Relaxed structures from a DFT study of C at the coincidence interface of Cu(001) with TiN(001)

They can include metastable forms and reference structures, such as a clean host or a free molecule. Learned potentials proposed many of the starting structures, and made any amorphous part.

A periodic cell (CCu104N36Ti36), relaxed in r2SCAN with the first 31 atoms held:
177
Lattice="-7.5849 5.0566 0 -5.0566 -7.5849 0 3.7924 -2.5283 23.6599" pbc="T T T"
Ti -2.956 -7.203 19.231
Ti -5.434 -5.484 19.231
N -3.381 -5.057 19.236
Ti -1.305 -4.626 19.229
Ti -8.009 -3.838 19.235
Ti -3.754 -2.96 19.229
N -1.678 -2.529 19.236
Ti 0.374 -2.102 19.231
N 2.525 -1.682 19.234
Ti -2.104 -0.383 19.231
N -0.001 -0.001 19.191
Ti -4.635 1.309 19.235
N -2.529 1.681 19.234
N -0.866 -6.723 19.313
N 0.861 -4.191 19.315
N -5.921 -3.395 19.315
Ti -6.322 -1.265 19.269
N -4.193 -0.863 19.313
Cu -1.182 -6.408 21.412
Cu 1.172 -3.877 21.412
Cu -6.232 -3.709 21.412
Cu -3.877 -1.178 21.412
Cu -6.346 -6.317 21.674
Cu -3.788 -6.297 21.678
Cu -1.272 -1.289 21.678
Cu 1.286 -1.269 21.674
Cu -1.25 -8.886 21.751
Cu -3.756 -3.778 21.751
Cu -1.303 -3.808 21.751
Cu -3.809 1.3 21.751
Cu -6.322 -1.265 21.855
Cu -5.054 -6.29 1.563
Cu -10.105 -3.762 1.559
Cu -7.578 -3.753 1.559
Cu -5.039 -3.767 1.575
Cu -2.518 -3.758 1.572
Cu -10.089 -1.222 1.577
Cu -7.571 -1.24 1.57
Cu -5.048 -1.217 1.565
Cu -2.529 -1.236 1.575
Cu -7.578 1.308 1.579
Cu -5.041 1.295 1.557
Cu -2.515 1.304 1.555
Cu -7.563 3.831 1.563
Cu -8.83 -5.003 3.354
Cu -6.306 -5.003 3.352
Cu -3.777 -5.01 3.371
Cu -11.354 -2.471 3.358
Cu -8.833 -2.484 3.368
Cu -6.3 -2.476 3.365
Cu -3.782 -2.476 3.366
Cu -1.247 -2.468 3.367
Cu -1.249 0.05 3.358
Cu -8.826 0.052 3.371
Cu -6.303 0.052 3.369
Cu -3.771 0.061 3.361
Cu -6.298 2.579 3.358
Cu -2.51 -3.714 5.149
Cu 0.031 -1.188 5.145
Cu -5.048 -6.255 5.154
Cu -10.085 -3.738 5.154
Cu -7.554 -3.733 5.159
Cu -5.046 -3.729 5.156
Cu -10.093 -1.199 5.161
Cu -7.556 -1.205 5.158
Cu -5.021 -1.192 5.156
Cu -2.507 -1.184 5.157
Cu -7.551 1.343 5.152
Cu -5.022 1.34 5.154
Cu -2.503 1.345 5.151
Cu -3.769 -7.533 6.935
Cu -3.803 -4.97 6.935
Cu -8.817 -2.482 6.932
Cu -1.213 -2.407 6.942
Cu -8.817 0.107 6.909
Cu -6.264 0.085 6.935
Cu -8.804 -4.979 6.997
Cu -6.317 -4.983 6.992
Cu -6.259 -2.443 6.965
Cu -3.767 -2.443 6.952
Cu -3.745 0.119 6.957
Cu -1.25 0.115 6.965
Cu -6.278 2.619 6.964
Cu -2.502 -6.258 8.587
Cu -5.055 -6.27 8.748
Cu -2.479 -3.675 8.681
Cu -7.546 -3.645 8.729
Cu -7.548 -1.11 8.66
Cu -2.481 -1.102 8.693
Cu -7.56 1.37 8.742
Cu -5.029 1.384 8.71
Cu -5.042 -3.758 8.814
Cu -4.934 -1.181 8.789
Cu 0.068 -1.123 8.773
Cu -10.045 -3.765 8.923
Cu -2.494 1.478 9.08
Cu -3.554 -5.03 10.308
Cu -1.264 -2.368 10.338
Cu -8.829 -2.117 10.375
Cu -6.309 0.091 10.421
Cu -6.29 -2.406 10.486
Cu -3.74 -7.436 10.579
C -4.467 -0.771 10.682
Cu -6.439 2.645 10.669
Cu -3.707 -2.638 10.755
Cu -1.158 -4.735 10.897
Cu -5.799 -5.653 10.981
Cu -7.915 -4.235 11.024
Cu -2.295 -0.224 10.966
Cu -4.29 1.323 11.017
Ti -4.317 -0.876 12.72
Ti -3.377 -5.135 12.934
N -1.268 -4.668 12.941
N 0.421 -2.145 12.943
N -2.964 -7.204 12.964
N -5.505 -5.507 12.969
Ti -10.122 -4.193 12.976
N -8.019 -3.839 12.997
Ti -5.89 -3.403 13.028
N -3.815 -2.97 12.955
Ti -1.72 -2.555 12.979
Ti -8.389 -1.718 12.972
N -6.343 -1.308 13.029
N -2.121 -0.451 12.981
Ti -0.006 -0.078 12.968
Ti -6.759 0.848 13.005
N -4.635 1.233 13.04
Ti -2.533 1.635 13.065
N -3.378 -5.08 15.002
N -1.697 -2.554 15.015
N -8.429 -1.706 15.037
N -0.011 -0.03 15.003
N -6.757 0.824 15.048
N -5.067 3.347 15.02
Ti -2.95 -7.183 15.069
Ti -5.459 -5.515 15.065
Ti -1.287 -4.671 15.06
Ti -8.023 -3.806 15.077
N -5.906 -3.397 15.05
Ti -3.805 -2.941 15.07
Ti 0.417 -2.124 15.062
Ti -6.298 -1.275 15.102
N -4.231 -0.87 15.073
Ti -2.168 -0.465 15.074
Ti -4.642 1.212 15.084
N -2.532 1.662 15.061
Ti -3.37 -5.076 17.15
Ti -1.698 -2.536 17.14
Ti -0.002 -0.014 17.149
N -2.952 -7.175 17.186
Ti -0.844 -6.751 17.18
N -5.477 -5.489 17.184
N -1.267 -4.646 17.186
Ti 0.836 -4.225 17.173
N -8.007 -3.8 17.2
Ti -5.9 -3.378 17.168
N -3.799 -2.96 17.191
N 0.411 -2.118 17.187
Ti 2.518 -1.689 17.153
N -6.325 -1.272 17.233
Ti -4.229 -0.855 17.219
N -2.115 -0.432 17.185
N -4.644 1.252 17.202
Ti -2.531 1.672 17.152
Cu -5.052 -7.567 23.43
Cu 0.006 -7.593 23.442
Cu -2.509 -7.545 23.401
Cu -2.504 -5.069 23.446
Cu -7.545 -5.017 23.439
Cu -5.076 -5.026 23.405
Cu -0.018 -5.041 23.438
Cu -5.023 -2.506 23.439
Cu -2.546 -2.482 23.443
Cu 0.026 -2.526 23.401
Cu 2.503 -2.533 23.444
Cu -5.057 0.04 23.441
Cu -2.538 -0.007 23.405

A periodic cell (CCu105N36Ti36), relaxed in r2SCAN with the first 31 atoms held:
178
Lattice="-7.5849 5.0566 0 -5.0566 -7.5849 0 3.7924 -2.5283 23.6599" pbc="T T T"
Ti -2.956 -7.203 19.231
Ti -5.434 -5.484 19.231
N -3.381 -5.057 19.236
Ti -1.305 -4.626 19.229
Ti -8.009 -3.838 19.235
Ti -3.754 -2.96 19.229
N -1.678 -2.529 19.236
Ti 0.374 -2.102 19.231
N 2.525 -1.682 19.234
Ti -2.104 -0.383 19.231
N -0.001 -0.001 19.191
Ti -4.635 1.309 19.235
N -2.529 1.681 19.234
N -0.866 -6.723 19.313
N 0.861 -4.191 19.315
N -5.921 -3.395 19.315
Ti -6.322 -1.265 19.269
N -4.193 -0.863 19.313
Cu -1.182 -6.408 21.412
Cu 1.172 -3.877 21.412
Cu -6.232 -3.709 21.412
Cu -3.877 -1.178 21.412
Cu -6.346 -6.317 21.674
Cu -3.788 -6.297 21.678
Cu -1.272 -1.289 21.678
Cu 1.286 -1.269 21.674
Cu -1.25 -8.886 21.751
Cu -3.756 -3.778 21.751
Cu -1.303 -3.808 21.751
Cu -3.809 1.3 21.751
Cu -6.322 -1.265 21.855
Cu -5.035 -6.356 1.547
Cu -10.081 -3.83 1.533
Cu -7.557 -3.823 1.536
Cu -2.495 -3.823 1.55
Cu -7.55 -1.31 1.541
Cu -5.023 -1.286 1.547
Cu -5.015 1.227 1.534
Cu -2.493 1.239 1.541
Cu -7.543 3.768 1.54
Cu -5.018 -3.836 1.558
Cu -10.069 -1.286 1.553
Cu -2.507 -1.303 1.559
Cu -7.558 1.244 1.554
Cu -6.281 -5.101 3.335
Cu -3.741 -5.106 3.341
Cu -11.317 -2.573 3.32
Cu -8.803 -2.583 3.331
Cu -6.273 -2.579 3.328
Cu -3.745 -2.576 3.341
Cu -1.21 -2.572 3.339
Cu -1.219 -0.052 3.332
Cu -8.792 -0.047 3.334
Cu -6.274 -0.046 3.32
Cu -3.739 -0.036 3.336
Cu -6.263 2.481 3.316
Cu -3.744 2.485 3.334
Cu -4.984 -6.396 5.095
Cu -10.064 -3.862 5.126
Cu -5 -3.854 5.111
Cu -2.448 -3.86 5.124
Cu -7.532 -3.846 5.132
Cu -10.045 -1.332 5.113
Cu -7.511 -1.321 5.109
Cu -5.003 -1.31 5.099
Cu -2.461 -1.33 5.118
Cu 0.092 -1.326 5.101
Cu -7.492 1.204 5.111
Cu -5.009 1.208 5.11
Cu -2.464 1.207 5.123
Cu -3.712 -7.695 6.947
Cu -3.708 -5.175 6.879
Cu -6.215 -5.132 6.874
Cu -8.814 -2.585 6.883
Cu -6.247 -2.552 6.895
Cu -3.754 -2.613 6.868
Cu -1.115 -2.592 6.87
Cu -8.691 -0.08 6.889
Cu -3.743 -0.08 6.867
Cu -1.15 -0.073 6.873
Cu -3.761 2.438 6.893
Cu -6.226 -0.051 6.972
Cu -6.239 2.435 6.982
Cu -7.564 -3.852 8.465
Cu -2.362 -3.881 8.466
Cu -2.494 -1.342 8.529
Cu -2.35 1.158 8.633
Cu -4.936 -6.391 8.738
Cu -2.386 -6.428 8.666
Cu -4.961 -3.911 8.689
Cu 0.055 -1.348 8.732
Cu -4.856 1.139 8.716
Cu -5.023 -1.447 8.8
Cu -7.488 -1.273 8.778
Cu -10.116 -3.976 8.954
Cu -7.316 1.234 9.038
Cu -3.389 -4.943 10.266
Cu -1.678 -2.632 10.311
Cu -8.189 -5.142 10.435
Cu -6.436 -3.206 10.441
Cu -8.786 -2.469 10.448
Cu -3.596 -0.235 10.375
Cu -1.178 -0.192 10.466
Cu -3.684 -7.366 10.643
Cu -1.021 -4.956 10.833
Cu -4.07 -2.663 10.892
Cu -6.193 -0.853 10.938
Cu -5.591 -5.486 10.995
Cu 0.519 -2.084 11.034
Cu -5.208 1.404 11.054
C -7.951 -3.689 11.739
N -1.288 -4.628 12.94
Ti -5.088 -7.561 12.995
N -2.986 -7.147 12.964
N -5.536 -5.438 12.987
Ti -3.376 -5.079 12.956
Ti -10.198 -4.148 12.954
Ti -5.826 -3.303 13.005
N -3.824 -2.912 12.956
Ti -1.747 -2.474 12.967
N 0.389 -2.088 13.015
Ti -8.463 -1.607 12.981
N -6.355 -1.235 12.998
Ti -4.253 -0.798 13.015
N -2.139 -0.405 13
Ti -6.812 0.849 13.043
N -4.669 1.309 13.001
Ti -2.563 1.563 12.956
N -7.998 -3.772 13.084
N -5.079 -7.567 15.029
N -3.393 -5.042 15.014
N -1.712 -2.517 15.025
N -2.549 1.691 15.03
N -5.09 3.39 15.025
Ti -2.964 -7.151 15.08
Ti -5.507 -5.453 15.065
Ti -1.3 -4.619 15.085
Ti -8.016 -3.774 15.056
N -5.905 -3.349 15.066
Ti -3.804 -2.936 15.092
Ti 0.39 -2.091 15.078
N -8.45 -1.659 15.058
Ti -6.345 -1.251 15.109
N -4.241 -0.823 15.06
Ti -2.135 -0.415 15.104
N -6.769 0.86 15.068
Ti -4.658 1.302 15.073
Ti -2.54 -9.26 17.169
Ti -5.063 -7.573 17.156
N -2.957 -7.159 17.189
Ti -0.853 -6.737 17.193
N -5.486 -5.469 17.185
Ti -3.378 -5.061 17.151
N -1.273 -4.629 17.196
Ti 0.835 -4.214 17.182
N -8.014 -3.786 17.179
Ti -5.906 -3.359 17.193
N -3.807 -2.943 17.195
Ti -1.707 -2.514 17.156
N 0.407 -2.101 17.188
N -6.334 -1.259 17.229
Ti -4.232 -0.832 17.184
N -2.119 -0.412 17.201
N -4.65 1.274 17.198
Ti -2.538 1.684 17.168
Cu -2.499 -7.577 23.394
Cu 0.02 -7.628 23.428
Cu -5.064 -5.06 23.395
Cu -2.488 -5.107 23.43
Cu -0.012 -5.075 23.431
Cu -7.537 -5.048 23.428
Cu 0.041 -2.56 23.39
Cu 2.509 -2.565 23.432
Cu -5.016 -2.538 23.426
Cu -2.533 -2.516 23.436
Cu -5.043 0.008 23.43
Cu -2.529 -0.039 23.392
Cu 0.016 -0.018 23.417

A slab (Cu104N36Ti36), relaxed in r2SCAN with the first 31 atoms held:
176
Lattice="-7.5849 5.0566 0 -5.0566 -7.5849 0 0 0 35.75" pbc="T T F"
Ti -5.434 -5.484 12.796
N -3.382 -5.057 12.801
Ti -8.009 -3.838 12.8
Ti -3.755 -2.96 12.795
Ti -10.541 -2.147 12.797
Ti -6.323 -1.265 12.835
Ti -2.104 -0.383 12.797
N -0.002 -0.001 12.756
Ti -8.89 0.43 12.795
Ti -4.636 1.308 12.8
N -2.529 1.681 12.799
N -9.263 2.527 12.801
Ti -7.211 2.954 12.796
N -5.06 3.374 12.799
N -5.921 -3.396 12.881
N -8.452 -1.666 12.879
N -4.194 -0.864 12.879
N -6.724 0.865 12.881
Cu -6.232 -3.709 14.977
Cu -8.768 -1.352 14.977
Cu -3.878 -1.178 14.977
Cu -6.413 1.179 14.977
Cu -6.346 -6.317 15.24
Cu -1.272 -1.289 15.243
Cu -11.373 -1.241 15.243
Cu -6.299 3.787 15.24
Cu -8.835 -3.83 15.317
Cu -3.757 -3.778 15.317
Cu -8.888 1.248 15.317
Cu -3.81 1.3 15.317
Cu -6.323 -1.265 15.42
N -5.481 -5.483 6.498
N -8.009 -3.795 6.5
N -3.796 -2.954 6.499
N -10.538 -2.11 6.498
N -6.323 -1.268 6.51
N -2.108 -0.426 6.498
N -8.85 0.417 6.499
N -4.637 1.258 6.499
N -7.165 2.947 6.498
Ti -1.691 -2.532 6.649
Ti -10.955 -0.003 6.649
Ti -0.002 -0.003 6.641
Ti -2.531 1.686 6.649
Ti -5.058 3.364 6.649
Ti -5.899 -3.37 6.662
Ti -8.425 -1.691 6.662
Ti -4.221 -0.844 6.662
Ti -6.746 0.835 6.662
N -5.9 -3.371 8.628
N -1.69 -2.531 8.606
N -8.427 -1.69 8.629
N -4.219 -0.845 8.629
N -10.956 -0.004 8.606
N -0.002 -0.003 8.594
N -6.746 0.836 8.628
N -2.53 1.684 8.606
N -5.059 3.366 8.606
Ti -5.479 -5.477 8.656
Ti -8.005 -3.794 8.66
Ti -3.796 -2.95 8.66
Ti -10.532 -2.112 8.656
Ti -6.323 -1.267 8.674
Ti -2.114 -0.423 8.656
Ti -8.85 0.415 8.66
Ti -4.64 1.259 8.66
Ti -7.167 2.942 8.655
Ti -5.904 -3.372 10.73
Ti -1.688 -2.528 10.706
Ti -8.428 -1.687 10.731
Ti -4.217 -0.846 10.731
Ti -10.957 -0.005 10.706
Ti -0.002 -0.002 10.709
Ti -6.742 0.84 10.73
Ti -2.529 1.684 10.708
Ti -5.06 3.368 10.708
N -5.477 -5.479 10.764
N -8.006 -3.793 10.775
N -3.797 -2.95 10.773
N -10.535 -2.112 10.765
N -6.323 -1.266 10.803
N -2.111 -0.421 10.765
N -8.849 0.418 10.773
N -4.639 1.26 10.775
N -7.169 2.946 10.764
Cu -7.554 -5.036 17.001
Cu -5.082 -5.044 16.962
Cu -7.584 -2.554 16.999
Cu -10.1 -2.506 16.962
Cu -5.033 -2.526 16.998
Cu -2.551 -2.498 17.003
Cu -10.094 -0.032 17.003
Cu -7.612 -0.004 16.998
Cu -5.061 0.024 16.999
Cu -2.545 -0.024 16.962
Cu -0.002 -0.001 16.989
Cu -7.564 2.513 16.962
Cu -5.091 2.506 17.001
Cu -6.326 -6.327 18.772
Cu -8.863 -3.797 18.777
Cu -6.312 -3.789 18.788
Cu -3.791 -3.805 18.778
Cu -11.385 -1.262 18.772
Cu -8.846 -1.276 18.789
Cu -6.323 -1.265 18.781
Cu -3.799 -1.254 18.788
Cu -1.26 -1.268 18.772
Cu -8.854 1.275 18.778
Cu -6.333 1.258 18.788
Cu -3.783 1.267 18.777
Cu -6.32 3.797 18.772
Cu -7.585 -5.054 20.571
Cu -5.062 -5.063 20.571
Cu -10.12 -2.527 20.571
Cu -7.587 -2.535 20.574
Cu -5.053 -2.529 20.574
Cu -2.534 -2.528 20.571
Cu -10.112 -0.003 20.571
Cu -7.593 -0.001 20.574
Cu -5.058 0.005 20.574
Cu -2.525 -0.004 20.571
Cu -0.002 -0.001 20.57
Cu -7.584 2.533 20.571
Cu -5.06 2.524 20.571
Cu -6.324 -6.323 22.36
Cu -8.855 -3.794 22.358
Cu -6.321 -3.793 22.361
Cu -3.794 -3.797 22.357
Cu -11.381 -1.264 22.359
Cu -8.851 -1.268 22.361
Cu -6.323 -1.265 22.352
Cu -3.795 -1.263 22.361
Cu -1.265 -1.266 22.359
Cu -8.852 1.267 22.357
Cu -6.325 1.263 22.361
Cu -3.791 1.264 22.358
Cu -6.322 3.793 22.36
Cu -7.586 -2.53 24.149
Cu -5.058 -2.529 24.15
Cu -10.114 -0.001 24.15
Cu -7.587 -0.002 24.15
Cu -5.059 -0.001 24.149
Cu -7.587 -5.056 24.15
Cu -5.059 -5.058 24.151
Cu -10.116 -2.529 24.151
Cu -2.532 -2.53 24.15
Cu -2.53 -0.001 24.152
Cu -0.002 -0.001 24.151
Cu -7.587 2.528 24.151
Cu -5.058 2.526 24.15
Cu -6.323 -6.322 25.948
Cu -8.852 -3.794 25.947
Cu -6.322 -3.793 25.948
Cu -3.794 -3.794 25.947
Cu -11.379 -1.265 25.947
Cu -8.85 -1.266 25.948
Cu -6.323 -1.265 25.948
Cu -3.796 -1.265 25.948
Cu -1.266 -1.266 25.947
Cu -8.851 1.264 25.947
Cu -6.323 1.262 25.948
Cu -3.793 1.263 25.947
Cu -6.322 3.791 25.948
Cu -7.586 -5.057 27.679
Cu -5.058 -5.058 27.68
Cu -10.116 -2.529 27.68
Cu -7.587 -2.53 27.68
Cu -5.059 -2.53 27.68
Cu -2.531 -2.529 27.679
Cu -10.115 -0.002 27.679
Cu -7.587 -0.001 27.68
Cu -5.059 -0.001 27.68
Cu -2.529 -0.002 27.681
Cu -0.002 -0.001 27.678
Cu -7.587 2.528 27.681
Cu -5.059 2.527 27.679

A slab (CCu105N36Ti36), relaxed in r2SCAN with the first 31 atoms held:
178
Lattice="-7.5849 5.0566 0 -5.0566 -7.5849 0 0 0 35.75" pbc="T T F"
Ti -5.434 -5.484 12.796
N -3.381 -5.057 12.801
Ti -8.009 -3.838 12.8
Ti -3.754 -2.96 12.795
Ti -10.541 -2.147 12.797
Ti -6.322 -1.265 12.835
Ti -2.104 -0.383 12.797
N -0.001 -0.001 12.756
Ti -8.89 0.43 12.795
Ti -4.635 1.309 12.8
N -2.529 1.681 12.799
N -9.263 2.527 12.801
Ti -7.211 2.954 12.796
N -5.06 3.374 12.799
N -5.921 -3.395 12.881
N -8.451 -1.667 12.879
N -4.193 -0.863 12.879
N -6.724 0.865 12.881
Cu -6.232 -3.709 14.977
Cu -8.767 -1.352 14.977
Cu -3.877 -1.178 14.977
Cu -6.413 1.179 14.977
Cu -6.346 -6.317 15.24
Cu -1.272 -1.289 15.243
Cu -11.373 -1.241 15.243
Cu -6.299 3.787 15.24
Cu -8.835 -3.83 15.317
Cu -3.756 -3.778 15.316
Cu -8.888 1.248 15.316
Cu -3.809 1.3 15.317
Cu -6.322 -1.265 15.42
N -5.481 -5.482 6.498
N -8.009 -3.794 6.5
N -3.796 -2.953 6.5
N -10.538 -2.11 6.499
N -6.323 -1.268 6.511
N -2.108 -0.425 6.499
N -8.85 0.418 6.5
N -4.637 1.259 6.5
N -7.165 2.947 6.498
Ti -1.691 -2.532 6.649
Ti -10.955 -0.002 6.649
Ti -0.002 -0.003 6.641
Ti -2.531 1.686 6.65
Ti -5.058 3.365 6.65
Ti -5.899 -3.37 6.662
Ti -8.425 -1.691 6.662
Ti -4.221 -0.843 6.662
Ti -6.746 0.836 6.662
N -5.9 -3.371 8.629
N -1.689 -2.53 8.606
N -8.426 -1.689 8.629
N -4.219 -0.844 8.629
N -10.956 -0.004 8.606
N -0.002 -0.003 8.594
N -6.745 0.837 8.628
N -2.53 1.684 8.606
N -5.059 3.367 8.606
Ti -5.478 -5.476 8.655
Ti -8.005 -3.794 8.661
Ti -3.796 -2.949 8.661
Ti -10.532 -2.111 8.656
Ti -6.323 -1.267 8.675
Ti -2.114 -0.423 8.657
Ti -8.85 0.416 8.66
Ti -4.64 1.26 8.661
Ti -7.167 2.942 8.656
Ti -5.904 -3.372 10.73
Ti -1.688 -2.528 10.706
Ti -8.428 -1.687 10.731
Ti -4.218 -0.845 10.731
Ti -10.957 -0.006 10.707
Ti -0.002 -0.002 10.709
Ti -6.742 0.839 10.73
Ti -2.529 1.684 10.708
Ti -5.06 3.368 10.707
N -5.477 -5.479 10.765
N -8.006 -3.792 10.775
N -3.797 -2.95 10.774
N -10.535 -2.112 10.765
N -6.323 -1.266 10.804
N -2.111 -0.421 10.766
N -8.849 0.418 10.774
N -4.639 1.26 10.776
N -7.169 2.946 10.764
Cu -7.553 -5.036 17
Cu -5.081 -5.043 16.966
Cu -7.584 -2.554 16.997
Cu -10.099 -2.505 16.962
Cu -5.032 -2.527 16.999
Cu -2.55 -2.496 17.001
Cu -10.094 -0.031 17.003
Cu -7.612 -0.004 16.997
Cu -5.061 0.025 16.998
Cu -2.545 -0.025 16.963
Cu -0.002 0 16.989
Cu -7.563 2.513 16.959
Cu -5.09 2.507 17
Cu -6.326 -6.327 18.772
Cu -8.861 -3.797 18.779
Cu -6.313 -3.786 18.788
Cu -3.788 -3.803 18.778
Cu -11.383 -1.263 18.77
Cu -8.844 -1.274 18.789
Cu -6.321 -1.263 18.779
Cu -3.798 -1.254 18.791
Cu -1.258 -1.268 18.774
Cu -8.851 1.277 18.775
Cu -6.333 1.26 18.787
Cu -3.784 1.27 18.776
Cu -6.319 3.796 18.768
Cu -7.585 -5.054 20.571
Cu -5.058 -5.062 20.562
Cu -10.122 -2.528 20.566
Cu -7.585 -2.529 20.573
Cu -5.052 -2.528 20.572
Cu -2.528 -2.529 20.571
Cu -10.108 -0.002 20.567
Cu -7.591 0.003 20.575
Cu -5.06 0.01 20.572
Cu -2.525 0 20.568
Cu -7.579 2.532 20.575
Cu -5.062 2.526 20.572
Cu -7.583 5.056 20.568
Cu -8.852 -3.789 22.349
Cu -6.321 -1.259 22.348
Cu -6.318 -6.322 22.356
Cu -6.319 -3.794 22.353
Cu -3.792 -3.796 22.354
Cu -11.376 -1.261 22.356
Cu -8.852 -1.267 22.36
Cu -3.791 -1.263 22.352
Cu -1.263 -1.262 22.352
Cu -8.848 1.267 22.356
Cu -6.322 1.266 22.372
Cu -3.791 1.266 22.353
Cu -6.32 3.793 22.366
Cu -7.591 -5.054 24.14
Cu -5.058 -5.053 24.14
Cu -12.637 -2.53 24.148
Cu -10.109 -2.527 24.148
Cu -7.58 -2.53 24.141
Cu -5.061 -2.522 24.137
Cu -2.529 -2.523 24.142
Cu -10.108 0.007 24.148
Cu -7.584 -0.002 24.148
Cu -5.053 -0.002 24.149
Cu -2.527 0 24.14
Cu -5.053 2.529 24.149
Cu -7.591 2.529 24.153
Cu -6.31 -6.321 25.927
Cu -8.855 -3.786 25.949
Cu -6.318 -3.806 25.934
Cu -3.802 -3.786 25.929
Cu -11.372 -1.251 25.92
Cu -8.845 -1.261 25.945
Cu -6.322 -1.281 25.944
Cu -3.792 -1.259 25.942
Cu -1.257 -1.26 25.949
Cu -6.322 1.265 25.934
Cu -3.774 1.261 25.941
Cu -6.315 3.813 25.945
Cu -8.871 1.267 25.951
Cu -7.572 -5.071 27.673
Cu -5.079 -5.034 27.7
Cu -7.586 -2.575 27.683
Cu -10.073 -2.497 27.714
Cu -5.066 -2.54 27.677
Cu -2.569 -2.499 27.68
Cu -10.117 0.04 27.703
Cu -2.492 -0.01 27.68
Cu -0.005 0.003 27.702
Cu -7.623 -0.077 27.76
Cu -4.982 -0.047 27.756
Cu -7.655 2.566 27.756
Cu -5.008 2.594 27.755
C -6.317 1.261 28.048
Cu -11.386 -1.241 29.266
